Relaxed surfaces of TaW3B4 (Pmm2)

Miller indices refer to the conventional cell with roughly a = 3.1 Å, b = 3.2 Å, c = 8.5 Å. A slab's termination, or an adsorbate's site, needn't be the most stable one. Unless it was free, the lattice is the bulk crystal's, which may come from another functional.

A (111) slab with N2 added as an adsorbate (B32N2Ta8W24), relaxed in r2SCAN with the first 32 atoms held:
66
Lattice="8.899 0 0 2.1561 8.8139 0 0 0 22.1823" pbc="T T F"
B 1.299 2.765 6.232
B 5.748 2.765 6.232
B 4.614 7.223 6.186
B 9.063 7.223 6.186
B 2.367 4.16 6.545
B 6.817 4.16 6.545
Ta 2.397 6.58 6.456
Ta 6.846 6.58 6.456
B 5.667 8.6 6.546
B 10.117 8.6 6.546
W 3.521 2.172 6.575
W 7.97 2.172 6.575
W 1.312 0.423 6.875
W 5.761 0.423 6.875
W 4.621 4.805 6.887
W 9.07 4.805 6.887
B 3.509 3.401 8.367
B 7.958 3.401 8.367
B 2.362 7.867 8.352
B 6.811 7.867 8.352
W 1.284 2.725 8.543
W 5.733 2.725 8.543
Ta 4.587 7.129 8.544
Ta 9.036 7.129 8.544
W 3.509 1.012 8.99
W 7.958 1.012 8.99
W 2.362 5.366 9.004
W 6.811 5.366 9.004
B 1.284 0.31 9.173
B 5.733 0.31 9.173
B 4.587 4.695 9.179
B 9.036 4.695 9.179
B 1.229 3.954 10.565
B 5.676 3.957 10.562
B 4.537 8.39 10.557
B 8.983 8.389 10.563
W 3.454 3.273 10.715
W 7.9 3.266 10.712
Ta 2.314 7.691 10.727
Ta 6.764 7.692 10.735
W 1.212 1.562 11.094
W 5.66 1.555 11.093
W 8.992 5.948 11.101
W 4.504 5.951 11.105
B 3.433 0.9 11.272
B 7.885 0.887 11.288
B 2.313 5.272 11.295
B 6.751 5.287 11.273
W 1.189 3.849 12.81
W 5.659 3.858 12.807
Ta 4.52 8.255 12.878
Ta 8.953 8.251 12.888
B 0.151 0.12 13.127
W 3.426 2.097 13.103
W 7.873 2.119 13.102
B 3.447 4.472 13.139
W 6.733 6.446 13.14
B 4.603 0.09 13.246
B 7.889 4.467 13.237
W 2.28 6.461 13.219
B 1.199 1.542 13.436
B 5.645 1.528 13.448
B 4.535 5.857 13.431
B 8.939 5.862 13.43
N 2.281 6.672 15.319
N 2.291 6.746 16.424

A (111) slab with N2 added as an adsorbate (B32N2Ta8W24), relaxed in r2SCAN with the first 32 atoms held:
66
Lattice="8.899 0 0 2.1561 8.8139 0 0 0 22.1823" pbc="T T F"
B 1.187 1.534 6.218
B 5.637 1.534 6.218
B 4.502 5.873 6.214
B 8.951 5.873 6.214
B 0.136 0.102 6.477
B 4.585 0.102 6.477
B 3.433 4.484 6.488
B 7.883 4.484 6.488
W 2.277 6.466 6.529
W 6.727 6.466 6.529
W 3.42 2.115 6.568
W 7.87 2.115 6.568
Ta 4.495 8.25 6.804
Ta 8.945 8.25 6.804
W 1.187 3.853 6.865
W 5.636 3.853 6.865
B 3.44 0.871 8.357
B 7.89 0.871 8.357
B 2.293 5.256 8.352
B 6.743 5.256 8.352
W 1.215 1.573 8.54
W 5.665 1.573 8.54
W 4.518 5.927 8.527
W 8.968 5.927 8.527
W 3.44 3.286 8.987
W 7.89 3.286 8.987
Ta 2.293 7.69 8.986
Ta 6.743 7.69 8.986
B 1.215 3.962 9.163
B 5.665 3.962 9.163
B 4.518 8.428 9.179
B 8.968 8.428 9.179
B 1.272 0.321 10.548
B 4.574 4.719 10.547
B 9.023 4.716 10.546
B 5.724 0.327 10.556
W 3.501 1.011 10.699
W 7.959 1.009 10.71
W 2.341 5.392 10.694
W 6.791 5.402 10.691
W 1.314 2.718 11.085
W 5.719 2.721 11.083
Ta 4.588 7.12 11.114
Ta 9.037 7.125 11.117
B 3.496 3.42 11.304
B 7.948 3.396 11.275
B 2.364 7.807 11.295
B 6.804 7.828 11.314
W 1.279 0.41 12.79
W 5.773 0.422 12.801
W 4.625 4.82 12.799
W 9.055 4.801 12.794
B 5.663 8.589 13.049
W 7.969 2.182 13.089
B 2.359 4.174 13.076
W 3.522 2.181 13.166
B 6.817 4.173 13.175
Ta 2.391 6.598 13.231
Ta 6.845 6.581 13.231
B 10.102 8.616 13.207
B 1.275 2.777 13.405
B 5.769 2.768 13.409
B 4.608 7.216 13.48
B 9.056 7.237 13.496
N 3.492 1.982 15.268
N 3.468 1.877 16.369
